Relaxed surfaces of ScNi6Ge4 (R-3m)

Miller indices refer to the conventional cell with roughly a = 5.0 Å, c = 19.5 Å. A slab's termination, or an adsorbate's site, needn't be the most stable one. Unless it was free, the lattice is the bulk crystal's, which may come from another functional.

A (01-12) slab (24 Ge, 36 Ni and 6 Sc atoms), relaxed in r2SCAN:
66
Lattice="7.0364 0 0 0 10.0392 0 0 0 26.7838" pbc="T T F"
Sc 7 10.033 7.907
Ge 2.728 0.05 8.011
Ni 1.86 2.321 8.284
Ni 1.814 7.886 8.275
Ge 6.546 2.666 8.458
Ge 2.319 4.889 8.498
Ge 6.505 7.362 8.459
Ni 4.555 1.283 8.781
Ni 4.5 8.721 8.772
Ni 4.344 3.652 8.857
Ni 4.284 6.333 8.861
Ge 5.941 5.009 9.78
Ni 0.932 6.215 10.126
Ni 0.741 1.21 10.242
Ni 0.906 3.742 10.275
Ge 2.806 7.607 10.346
Ni 0.686 8.758 10.301
Ge 5.687 10.01 10.282
Ge 2.839 2.413 10.374
Ni 3.177 10.03 10.588
Ni 3.312 4.981 10.695
Sc 5.301 2.603 11.316
Sc 5.239 7.389 11.331
Ni 6.958 5.044 12.075
Ni 0.058 0.034 12.246
Ge 0.557 7.522 12.441
Ge 0.579 2.483 12.541
Ni 2.61 6.275 12.598
Ni 2.602 8.803 12.64
Ni 2.626 1.245 12.655
Ni 2.551 3.785 12.658
Ge 4.651 4.987 12.717
Ge 4.665 10.034 12.69
Ge 4.051 2.542 14.066
Ni 6.151 3.744 14.126
Ni 6.075 6.285 14.129
Ge 4.037 7.535 14.094
Ni 6.1 8.766 14.144
Ni 6.091 1.254 14.186
Ge 1.086 5.046 14.242
Ge 1.108 0.008 14.343
Ni 1.607 7.495 14.538
Ni 1.743 2.485 14.709
Sc 3.462 0.141 15.453
Sc 3.4 4.926 15.468
Ni 5.39 2.548 16.089
Ni 5.524 7.538 16.196
Ge 5.863 5.117 16.41
Ge 5.895 9.962 16.438
Ni 0.759 3.787 16.509
Ni 0.924 6.319 16.542
Ge 3.015 7.559 16.501
Ni 0.979 8.81 16.483
Ni 0.734 1.314 16.658
Ge 2.761 2.521 17.003
Ni 4.418 1.196 17.922
Ni 4.358 3.877 17.927
Ni 4.147 6.246 18.003
Ni 4.201 8.847 18.012
Ge 2.197 0.167 18.324
Ge 6.383 2.64 18.286
Ge 2.155 4.863 18.326
Ni 6.841 5.208 18.5
Ni 6.888 9.683 18.509
Ge 5.973 7.479 18.773
Sc 1.702 7.536 18.876

A (01-12) slab (12 Ge, 18 Ni and 3 Sc atoms), relaxed in r2SCAN with the first 11 atoms held:
33
Lattice="5.0196 0 0 0 7.0364 0 0 0 26.0084" pbc="T T F"
Sc 2.51 5.246 11.411
Ni 0 7.022 12.187
Ge 2.51 0.568 12.477
Ni 1.233 2.59 12.583
Ni 3.786 2.59 12.583
Ge 0 4.678 12.745
Ge 2.51 4.023 14.039
Ni 1.276 6.111 14.201
Ni 3.743 6.111 14.201
Ge 0 1.097 14.306
Ni 2.51 1.68 14.597
Sc 0 6.877 7.716
Ni 2.51 1.859 8.253
Ge 0 2.486 8.26
Ge 2.51 6.501 8.46
Ni 1.302 4.439 8.791
Ni 3.717 4.439 8.791
Ni 1.229 0.806 10.211
Ni 3.791 0.806 10.211
Ge 0 5.737 10.197
Ge 2.51 2.835 10.338
Ni 0 3.259 10.61
Sc 0 3.395 15.47
Ni 2.51 5.293 16.103
Ge 0 5.846 16.351
Ni 1.285 0.794 16.526
Ni 3.735 0.794 16.526
Ge 2.51 2.816 16.904
Ni 1.172 4.374 17.971
Ni 3.847 4.374 17.971
Ge 0 2.17 18.23
Ge 2.51 6.387 18.312
Ni 0 6.794 18.437

A (10-11) slab (24 Ge, 36 Ni and 6 Sc atoms, net moment 0.2 μB), relaxed in r2SCAN:
66
Lattice="7.0364 0 0 -3.4556 9.3789 0 0 0 27.6205" pbc="T T F"
Sc -3.39 9.344 7.818
Ge 4.53 0.914 8.161
Ge -0.611 5.665 8.237
Ni 5.756 3.138 8.266
Ni 0.43 7.903 8.35
Ge 1.113 2.422 8.562
Ge 2.805 6.832 8.577
Ni 2.391 0.413 9.116
Ni -1.938 7.478 9.133
Ni 3.456 2.696 9.214
Ni 4.387 5.055 9.222
Ni 6.229 1.693 10.101
Ni -0.041 4.007 10.074
Ge 2.275 4.493 10.091
Ni 0.949 6.406 10.117
Ni 1.894 8.654 10.104
Ge -2.9 9.186 10.495
Ge 4.117 1.104 11.036
Ge -1.112 5.817 11.131
Ni -0.69 8.323 11.136
Ni 4.459 3.672 11.239
Sc 1.781 2.085 11.624
Sc 3.527 6.645 11.59
Ni 0.917 4.973 12.169
Ni 6.036 0.43 12.295
Ge -0.584 2.91 12.321
Ge 1.23 7.6 12.339
Ge -2.251 8.914 13.037
Ge 3.019 4.239 13.079
Ni 3.497 0.052 13.305
Ni 4.396 2.333 13.378
Ni -1.684 4.706 13.405
Ni -0.836 7.025 13.372
Ni 0.962 3.673 14.248
Ni 1.809 5.992 14.216
Ni 2.766 8.365 14.242
Ni 0.084 1.267 14.316
Ge 4.142 6.46 14.541
Ge 2.376 1.784 14.584
Ni 4.581 0.89 15.325
Ge -1.105 3.098 15.281
Ge 0.71 7.789 15.3
Ni -0.792 5.725 15.451
Sc 3.635 4.053 16.03
Sc -1.656 8.613 15.996
Ni 2.703 7.026 16.381
Ni 0.816 2.375 16.484
Ge 1.237 4.882 16.489
Ge 6.5 0.215 16.584
Ge 3.025 1.512 17.125
Ni 5.267 2.045 17.516
Ni -0.824 4.292 17.503
Ge -2.149 6.205 17.53
Ni 0.167 6.692 17.546
Ni 0.932 9.005 17.52
Ni 2.775 5.643 18.399
Ni 3.706 8.002 18.407
Ni 1.19 0.906 18.505
Ni 2.063 3.22 18.488
Ge 4.357 3.866 19.044
Ge -0.988 8.277 19.058
Ni -0.305 2.796 19.271
Ge 0.736 5.033 19.383
Ni 1.406 7.56 19.355
Ge 6.087 0.406 19.459
Sc 3.515 1.354 19.802

A (02-21) slab (20 Ge, 30 Ni and 5 Sc atoms), relaxed in r2SCAN:
55
Lattice="5.0196 0 0 -2.5098 12.9054 0 0 0 24.9719" pbc="T T F"
Ge 0 12.47 7.402
Ge 2.51 3.329 7.89
Ni 0 3.61 8.176
Ge 2.51 8.63 8.247
Sc 2.51 5.968 8.263
Ni 1.273 1.425 8.381
Ni 3.747 1.425 8.381
Ni 0 8.196 8.353
Ni -1.174 10.569 8.355
Ni 1.174 10.569 8.355
Ge 2.51 12.397 8.758
Ge 0 5.883 9.185
Ni 1.236 4.002 10.194
Ni 3.784 4.002 10.194
Ge 0 9.572 10.274
Ni 0 1.481 10.429
Ni -1.27 7.537 10.43
Ni 1.27 7.537 10.43
Ni 2.51 9.85 10.391
Sc 0 12.262 10.385
Ge 2.51 2.013 10.518
Ge 2.51 5.705 11.183
Ge 2.51 12.196 11.56
Ge 0 3.111 12.204
Ni 2.51 3.54 12.41
Ni -1.26 10.368 12.417
Ni 1.26 10.368 12.417
Sc 0 5.721 12.486
Ni 1.26 1.073 12.555
Ni 3.76 1.073 12.555
Ni 2.51 7.901 12.562
Ge 0 8.331 12.768
Ge 0 12.151 13.412
Ge 2.51 5.737 13.789
Ni 1.27 3.904 14.542
Ni 3.75 3.904 14.542
Ge 2.51 9.428 14.454
Ni 0 9.96 14.543
Ni 2.51 1.591 14.581
Sc 2.51 12.085 14.587
Ge 0 1.869 14.698
Ni -1.236 7.439 14.778
Ni 1.236 7.439 14.778
Ge 0 5.558 15.787
Ge 0 11.95 16.214
Ni 1.174 0.872 16.617
Ni 3.845 0.872 16.617
Ni 0 3.245 16.619
Ni -1.273 10.016 16.591
Ni 1.273 10.016 16.591
Ge 2.51 2.812 16.725
Sc 2.51 5.473 16.709
Ni 0 7.832 16.796
Ge 2.51 8.112 17.082
Ge 2.51 11.876 17.57

A (10-17) slab (20 Ge, 30 Ni and 5 Sc atoms, net moment 2.1 μB), relaxed in r2SCAN:
55
Lattice="5.0196 0 0 -2.5098 11.9999 0 0 0 25.6859" pbc="T T F"
Ge 0 3.18 7.44
Ge 0 9.427 7.565
Sc 2.51 4.44 7.956
Ni -1.241 7.488 8.05
Ni 1.241 7.488 8.05
Ni 0 11.639 8.136
Ge 2.51 11.762 8.126
Ge 0 5.638 8.672
Ni 1.318 1.731 8.76
Ni 3.702 1.731 8.76
Ni 2.51 9.437 8.87
Ge 2.51 6.969 9.844
Ni 0 3.618 9.936
Ni -1.251 11.19 10.194
Ni 1.251 11.19 10.194
Sc 0 8.47 10.275
Ge 2.51 3.322 10.366
Ge 0 1.385 10.668
Ni 1.222 5.403 11.048
Ni 3.798 5.403 11.048
Ni 2.51 1.056 11.155
Ge 2.51 9.515 11.274
Ni 2.51 7.291 12.188
Ge 0 10.754 12.158
Ni 1.229 2.907 12.352
Ni 3.79 2.907 12.352
Ge 0 6.974 12.618
Sc 0 0 12.843
Ge 2.51 5.026 13.067
Ni -1.281 9.093 13.334
Ni 1.281 9.093 13.334
Ge 2.51 1.246 13.528
Ni 0 4.709 13.498
Ge 0 2.485 14.412
Ni 0 10.944 14.531
Ni -1.288 6.597 14.637
Ni 1.288 6.597 14.637
Ge 2.51 10.615 15.018
Ge 0 8.677 15.32
Sc 2.51 3.53 15.411
Ni 1.259 0.809 15.492
Ni 3.761 0.809 15.492
Ni 2.51 8.382 15.75
Ge 0 5.031 15.842
Ni 0 2.563 16.816
Ni -1.192 10.269 16.926
Ni 1.192 10.269 16.926
Ge 2.51 6.361 17.014
Ni 2.51 0.361 17.55
Ge 0 0.238 17.56
Ni 1.269 4.512 17.636
Ni 3.751 4.512 17.636
Sc 0 7.56 17.73
Ge 2.51 2.573 18.121
Ge 2.51 8.82 18.246

A (11-23) slab (20 Ge, 30 Ni and 5 Sc atoms), relaxed in r2SCAN:
55
Lattice="7.0364 0 0 1.7904 8.5078 0 0 0 27.0359" pbc="T T F"
Ge 4.125 8.217 7.857
Ni 4.511 0.474 8.52
Ge 6.525 1.714 8.564
Ni 1.791 2.002 8.57
Ge 7.802 7.142 8.564
Ni 3.092 6.262 8.786
Sc 6.819 4.506 8.896
Ni 5.473 6.836 9.275
Ni 4.483 2.702 9.385
Ge 2.508 4.05 9.538
Ni 2.516 8.421 9.697
Ge 2.857 0.925 10.305
Ni 4.497 4.984 10.48
Ni 1.719 6.347 10.72
Ni 0.873 2.075 10.893
Sc 5.303 0.344 11.029
Ge 5.819 3.179 11.196
Ge 6.502 6.064 11.246
Ni 4.349 7.236 11.499
Ni 3.373 3.017 11.652
Ni 7.914 4.245 11.901
Ge 2.355 8.419 12.18
Ge 2.902 5.306 12.503
Ni 2.654 0.928 12.807
Ni 6.979 2.317 13.118
Ni 7.969 6.507 13.115
Sc 5.246 4.819 13.518
Ge 5.838 7.621 13.481
Ge 4.654 2.017 13.555
Ni 2.523 3.131 13.921
Ni 3.513 7.321 13.917
Ni 6.047 0.203 14.229
Ge 7.59 4.332 14.532
Ge 1.101 1.219 14.856
Ni 2.578 5.393 15.135
Ni 7.119 6.621 15.384
Ni 6.143 2.402 15.537
Ge 3.99 3.574 15.79
Ge 4.673 6.459 15.84
Sc 3.398 0.786 16.007
Ni 2.583 7.563 16.143
Ni 1.736 3.291 16.316
Ni 5.995 4.654 16.556
Ge 5.845 0.206 16.731
Ni 0.939 1.217 17.339
Ge 7.984 5.588 17.498
Ni 6.009 6.937 17.651
Ni 5.019 2.803 17.76
Sc 3.673 5.132 18.14
Ni 7.4 3.376 18.25
Ni 4.191 0.657 18.516
Ge 2.69 2.497 18.472
Ni 1.664 7.637 18.466
Ge 3.968 7.925 18.472
Ge 6.367 1.421 19.179

A (11-20) slab (20 Ge, 30 Ni and 5 Sc atoms, net moment 4.9 μB), relaxed in r2SCAN:
55
Lattice="7.0364 0 0 3.4556 7.9225 0 0 0 27.4919" pbc="T T F"
Ni 4.54 0.855 7.81
Ni 5.952 7.068 7.81
Ge 5.891 2.617 8.389
Ge 4.601 5.305 8.389
Ge 2.378 1.311 8.609
Ge 8.114 6.612 8.609
Sc 0 0 8.757
Ni 3.664 3.219 8.948
Ni 6.828 4.703 8.948
Ni 7.848 2.659 9.813
Ni 2.644 5.264 9.813
Ni 4.222 1.118 10.177
Ni 6.27 6.804 10.177
Sc 5.246 3.961 11.111
Ni 1.739 0.779 11.244
Ge 6.428 1.364 11.19
Ge 2.817 2.924 11.21
Ge 7.675 4.999 11.21
Ge 4.064 6.559 11.19
Ni 8.753 7.143 11.244
Ni 4.388 1.12 12.521
Ni 7.866 2.816 12.488
Ni 2.626 5.106 12.488
Ni 6.104 6.802 12.521
Sc 0 0 13.746
Ge 2.334 1.114 13.746
Ge 5.819 2.616 13.746
Ni 3.51 3.181 13.746
Ni 6.982 4.742 13.746
Ge 4.673 5.306 13.746
Ge 8.158 6.809 13.746
Ni 4.388 1.12 14.971
Ni 7.866 2.816 15.004
Ni 2.626 5.106 15.004
Ni 6.104 6.802 14.971
Ni 1.739 0.779 16.247
Ni 8.753 7.143 16.247
Ge 6.428 1.364 16.302
Ge 2.817 2.924 16.281
Ge 7.675 4.999 16.281
Ge 4.064 6.559 16.302
Sc 5.246 3.961 16.381
Ni 4.222 1.118 17.315
Ni 6.27 6.804 17.315
Ni 7.848 2.659 17.679
Ni 2.644 5.264 17.679
Ni 3.664 3.219 18.544
Ni 6.828 4.703 18.544
Sc 0 0 18.735
Ge 2.378 1.311 18.883
Ge 8.114 6.612 18.883
Ge 5.891 2.617 19.102
Ge 4.601 5.305 19.102
Ni 4.54 0.855 19.682
Ni 5.952 7.068 19.682

A (11-26) slab (24 Ge, 36 Ni and 6 Sc atoms), relaxed in r2SCAN:
66
Lattice="8.6434 0 0 -2.9151 8.1909 0 0 0 27.1699" pbc="T T F"
Ni 5.771 5.162 7.977
Ge -0.786 4.198 8.367
Ge 1.734 6.893 8.385
Ge -1.91 7.204 8.355
Sc -0.394 1.408 8.639
Ge 3.718 4.079 8.551
Ni 4.242 6.916 8.622
Ni 5.89 2.867 8.694
Ni 2.86 0.364 8.932
Ni 1.512 4.496 9.079
Ni 5.665 0.528 9.565
Ni -0.194 6.112 9.814
Ge 1.801 2.243 10.118
Ni 4.19 2.284 10.364
Sc 5.612 5.099 10.379
Ni 2.665 6.373 10.526
Ge 4.632 7.807 10.69
Ge 6.654 2.367 10.772
Ni -0.139 3.871 10.809
Ni -1.629 7.915 10.796
Ge 0.762 7.965 11.008
Ni 2.772 4.087 11.359
Ni -0.044 1.487 11.838
Ge -1.103 5.76 12.15
Ni 2.734 1.737 12.365
Ni 1.303 5.763 12.447
Sc 5.589 0.439 12.633
Ge 4.66 3.195 12.552
Ge 3.773 5.926 12.592
Ni 5.712 7.39 12.809
Ni 7.078 3.281 12.91
Ge 0.819 3.376 12.941
Ni -0.217 7.651 13.334
Ni 5.64 5.046 13.836
Ge 7.518 1.129 14.229
Ni 1.259 1.225 14.26
Ni -0.29 5.306 14.361
Sc 2.748 4.067 14.537
Ge 3.677 1.311 14.617
Ge 1.649 6.77 14.578
Ni 4.119 6.933 14.722
Ni 5.603 2.768 14.804
Ge -2.118 6.936 15.02
Ni -0.261 3.019 15.332
Ni 5.566 0.418 15.811
Ge 4.661 4.731 16.162
Ni -0.166 0.634 16.361
Ge 1.683 2.139 16.398
Ni -1.592 4.782 16.374
Ge 0.791 4.889 16.48
Ni 2.757 6.323 16.644
Ni 4.147 2.221 16.806
Sc -0.19 7.598 16.791
Ge 6.537 2.262 17.052
Ni 5.616 6.584 17.356
Ni 2.672 3.978 17.605
Ni 6.826 0.009 18.091
Ni 5.478 4.141 18.238
Ni 2.448 1.639 18.476
Sc 0.089 3.097 18.531
Ni 1.18 5.78 18.548
Ge 4.619 0.426 18.619
Ge 0.48 0.307 18.803
Ge -1.311 5.492 18.815
Ge 3.688 5.803 18.785
Ni -0.349 7.534 19.193
